Relaxed point defects in Sr3Pd2O5 (Immm)

Each is one defect in a periodic cell, named by the atoms that it adds and removes. Nearby atoms may have rearranged, and its site needn't be the most stable one. Unless it was free, the lattice is the bulk crystal's, which may come from another functional.

One interstitial He atom (HeO10Pd4Sr6), relaxed in r2SCAN with the lattice free:
21
Lattice="-3.5825 4.0153 -0.0035 -1.7814 2.0074 10.4508 10.7364 -4.0076 -20.8949" pbc="T T T"
Pd 8.891 -2.044 -18.967
O 7.341 -2.049 -12.581
Pd 7.118 -0.043 -12.569
O 6.778 -0.089 -10.543
Sr 5.286 1.97 -10.535
Pd 3.531 -0.045 -8.515
O 3.755 1.967 -8.442
Sr 1.784 1.963 -6.708
O 3.62 -0.128 -6.484
He 3.625 1.967 -5.316
O 1.716 1.956 -4.148
Sr 3.638 -0.101 -3.965
O 1.932 -0.043 -2.078
Pd 1.726 1.97 -2.121
O 1.441 2.017 -0.088
Sr -0.092 3.974 -0.122
O -1.665 3.97 1.809
Sr -3.465 3.972 3.767
O -1.744 2.046 3.956
O -3.422 3.981 6.309
Sr -1.72 2.019 6.477

N in place of one O atom (NO44Pd18Sr27, charge -1), loosely relaxed in r2SCAN:
90
Lattice="10.5054 0 0 0 12.0619 0 5.2527 6.0309 10.4274" pbc="T T T"
Sr 3.465 4.01 0.021
Sr 6.985 4.022 0.006
Sr 10.497 4.022 0.024
O 1.708 6.026 0.001
O 5.21 6.034 0.003
O 8.691 6.024 0
Sr 3.473 8.049 0.018
Sr 6.994 8.038 0.004
Sr 10.501 8.039 0.019
N 1.821 12.061 1.788
O 5.293 4.017 1.987
O 8.814 4.019 2.012
O 5.28 8.043 1.987
O 8.802 8.041 1.992
O 5.314 12.061 1.973
O 8.768 12.059 1.957
Pd 1.742 1.892 2.088
Pd 5.251 2.004 2.053
Pd 8.754 2.003 2.055
O 1.774 4.005 2.075
Pd 1.754 6.031 2.056
Pd 5.236 6.03 2.056
Pd 8.742 6.031 2.056
O 1.766 8.056 2.061
Pd 5.25 10.056 2.055
Pd 8.752 10.054 2.056
Pd 1.744 10.168 2.089
Sr 3.51 4.012 3.877
Sr 7.024 4.017 3.877
Sr 10.526 4.017 3.874
Sr 3.503 8.048 3.875
Sr 7.019 8.043 3.875
Sr 10.521 8.043 3.869
Sr 3.533 12.064 3.892
Sr 7.013 12.062 3.87
Sr 10.487 12.062 3.898
O 5.253 6.029 4.079
O 8.757 6.033 4.083
O 12.265 6.032 4.087
O 5.256 10.059 4.085
O 8.761 10.065 4.089
O 12.26 10.114 4.122
O 12.26 14.006 4.122
O 5.256 14.064 4.084
O 8.761 14.054 4.088
O 3.507 4.009 6.338
O 7.012 4.018 6.327
O 10.521 4.003 6.342
O 7.006 8.04 6.326
O 3.507 8.052 6.34
O 10.52 8.061 6.34
O 3.522 12.061 6.344
O 7.012 12.063 6.341
O 10.495 12.059 6.351
Sr 5.263 6.027 6.529
Sr 8.752 6.03 6.533
Sr 12.272 6.031 6.532
Sr 5.263 10.047 6.554
Sr 8.743 10.032 6.563
Sr 12.257 10.064 6.571
Sr 5.278 14.077 6.555
Sr 8.761 14.09 6.561
Sr 12.272 14.06 6.57
O 7.012 6.03 8.389
O 10.535 6.031 8.385
O 14.01 6.032 8.425
Pd 6.992 8.042 8.38
Pd 10.519 8.049 8.367
Pd 14.01 8.045 8.368
O 6.998 10.057 8.425
O 14.01 10.052 8.446
Pd 7 12.062 8.372
Pd 10.484 12.06 8.377
Pd 14.011 12.061 8.373
O 7.037 14.066 8.426
O 14.06 14.071 8.44
Pd 6.992 16.081 8.379
Pd 10.515 16.076 8.368
Pd 14.002 16.078 8.366
O 10.489 10.053 8.473
O 10.533 14.069 8.462
Sr 8.779 6.033 10.351
Sr 12.249 6.03 10.423
Sr 15.73 6.029 10.378
O 10.432 8.023 10.423
O 6.936 8.134 10.41
O 13.923 8.057 10.424
O 6.933 15.991 10.41
O 10.432 16.096 10.425
O 13.923 16.071 10.424

N in place of one O atom (NO44Pd18Sr27, charge +1), loosely relaxed in r2SCAN:
90
Lattice="10.5054 0 0 0 12.0619 0 5.2527 6.0309 10.4274" pbc="T T T"
O 5.081 2.02 0.001
O 8.776 2.025 -0.001
N 1.723 2.25 0.001
Sr 7.083 4.044 0.002
Sr 0.006 4.2 -0.001
Sr 3.597 4.152 0.001
Sr 3.507 11.961 0
Sr 10.4 11.964 0.001
Sr 6.954 12.054 0
Pd 1.8 1.987 1.892
Pd 5.264 2.027 2.037
Pd 8.775 2.028 2.043
O 5.497 4.035 1.967
O 8.986 4.035 1.989
Pd 1.813 6.05 2.043
O 1.514 8.045 1.99
O 5.018 8.042 2.016
O 8.486 8.041 2.009
Pd 1.783 10.027 2.029
O 1.64 12.052 1.95
O 5.172 12.064 1.971
O 8.667 12.067 1.972
O 1.952 4.042 2.092
Pd 8.74 6.043 2.066
Pd 5.298 6.05 2.06
Pd 5.295 10.034 2.057
Pd 8.741 10.037 2.057
Sr 3.598 4.044 3.892
Sr 7.089 4.028 3.894
Sr 10.612 4.043 3.868
Sr 3.443 8.049 3.904
Sr 6.94 8.036 3.938
Sr 10.445 8.034 3.891
Sr 3.493 12.037 3.857
Sr 10.488 12.043 3.853
Sr 6.987 12.071 3.874
O 12.295 14.036 3.948
O 5.288 6.035 4.093
O 8.769 6.039 4.094
O 12.293 6.058 4.082
O 5.287 10.049 4.084
O 8.758 10.042 4.079
O 12.273 10.052 4.062
O 5.281 14.079 4.061
O 8.793 14.082 4.056
O 3.51 4.023 6.346
O 10.539 4.02 6.341
O 3.511 12.067 6.332
O 7.039 12.078 6.343
O 10.549 12.065 6.334
O 7.021 4.025 6.363
O 3.531 8.047 6.368
O 10.532 8.05 6.368
O 7.038 8.014 6.481
Sr 8.851 10.076 6.535
Sr 12.337 10.057 6.532
Sr 5.209 14.062 6.54
Sr 8.701 14.073 6.519
Sr 12.212 14.074 6.491
Sr 5.239 6.021 6.572
Sr 8.739 6.015 6.569
Sr 12.235 6.037 6.552
Sr 5.347 10.069 6.559
O 7.194 10.07 8.33
Pd 10.517 8.059 8.392
Pd 14.023 8.061 8.383
O 14.236 10.065 8.441
Pd 7.067 12.075 8.381
Pd 10.553 12.079 8.365
Pd 13.987 12.066 8.357
O 6.806 14.078 8.441
O 10.293 14.075 8.407
O 13.804 14.074 8.417
Pd 7.036 16.065 8.394
Pd 10.547 16.069 8.367
Pd 13.991 16.078 8.363
O 6.89 6.022 8.474
O 10.415 6.034 8.457
O 13.915 6.039 8.459
Pd 7.047 8.018 8.538
O 10.75 10.066 8.471
O 6.961 12.104 10.425
O 10.458 12.116 10.426
O 13.932 12.102 10.425
Sr 8.677 14.083 10.419
Sr 12.179 14.081 10.42
Sr 15.661 14.077 10.416
O 6.879 16.064 10.425
O 10.426 16.067 10.425
O 13.92 16.087 10.425

N in place of one O atom (NO44Pd18Sr27, atomic moments summing to 0.8 μB), loosely relaxed in r2SCAN:
90
Lattice="10.5054 0 0 0 12.0619 0 5.2527 6.0309 10.4274" pbc="T T T"
Sr 3.474 4.012 0.013
Sr 6.986 4.016 0.008
Sr 10.5 4.02 0.018
O 1.726 6.023 -0.001
O 5.238 6.038 0.003
O 8.72 6.031 0.002
Sr 3.481 8.039 0.008
Sr 6.992 8.037 0.002
Sr 10.499 8.033 0.009
N 1.838 12.056 1.792
O 5.287 4.012 1.979
O 8.804 4.015 1.997
O 5.256 8.039 1.985
O 8.77 8.039 1.987
O 5.304 12.056 1.974
O 8.792 12.057 1.952
Pd 1.75 1.882 2.073
Pd 5.232 2 2.054
Pd 8.76 2 2.056
O 1.763 3.983 2.074
Pd 1.747 6.025 2.052
Pd 5.231 6.025 2.056
Pd 8.745 6.027 2.056
O 1.747 8.067 2.06
Pd 5.236 10.051 2.056
Pd 8.766 10.052 2.056
Pd 1.746 10.166 2.073
Sr 3.509 4.017 3.882
Sr 7.015 4.011 3.876
Sr 10.515 4.016 3.882
Sr 3.495 8.035 3.881
Sr 7.007 8.043 3.874
Sr 10.509 8.035 3.88
Sr 3.548 12.059 3.922
Sr 7.013 12.058 3.866
Sr 10.484 12.06 3.92
O 5.246 6.024 4.073
O 8.752 6.027 4.073
O 12.261 6.027 4.079
O 5.248 10.054 4.082
O 8.759 10.062 4.082
O 12.256 10.118 4.105
O 12.258 13.995 4.105
O 5.247 14.062 4.079
O 8.756 14.052 4.082
O 3.502 3.998 6.343
O 7.008 4.015 6.332
O 10.522 3.995 6.346
O 7.003 8.037 6.332
O 3.504 8.059 6.345
O 10.521 8.063 6.345
O 7.004 12.058 6.339
O 3.513 12.052 6.358
O 10.491 12.052 6.358
Sr 5.262 6.023 6.527
Sr 8.759 6.027 6.527
Sr 12.271 6.027 6.529
Sr 5.261 10.043 6.56
Sr 8.74 10.03 6.563
Sr 12.252 10.06 6.573
Sr 5.272 14.073 6.558
Sr 8.756 14.084 6.561
Sr 12.265 14.053 6.573
O 7.021 6.027 8.399
O 10.543 6.028 8.371
O 14.012 6.028 8.402
Pd 6.992 8.036 8.375
Pd 10.514 8.047 8.365
Pd 14.012 8.045 8.366
O 6.998 10.05 8.431
Pd 6.996 12.058 8.368
Pd 10.485 12.054 8.376
Pd 14.011 12.055 8.374
O 7.033 14.065 8.426
O 14.041 14.064 8.449
Pd 6.989 16.079 8.375
Pd 10.512 16.07 8.365
Pd 14.008 16.073 8.365
O 10.48 10.049 8.487
O 13.999 10.05 8.476
O 10.523 14.065 8.462
Sr 5.213 6.028 10.348
Sr 8.806 6.025 10.317
Sr 12.254 6.025 10.418
O 10.457 8.006 10.422
O 13.94 8.03 10.424
O 6.941 8.125 10.412
O 6.943 15.993 10.411
O 10.453 16.098 10.424
O 13.946 16.083 10.423
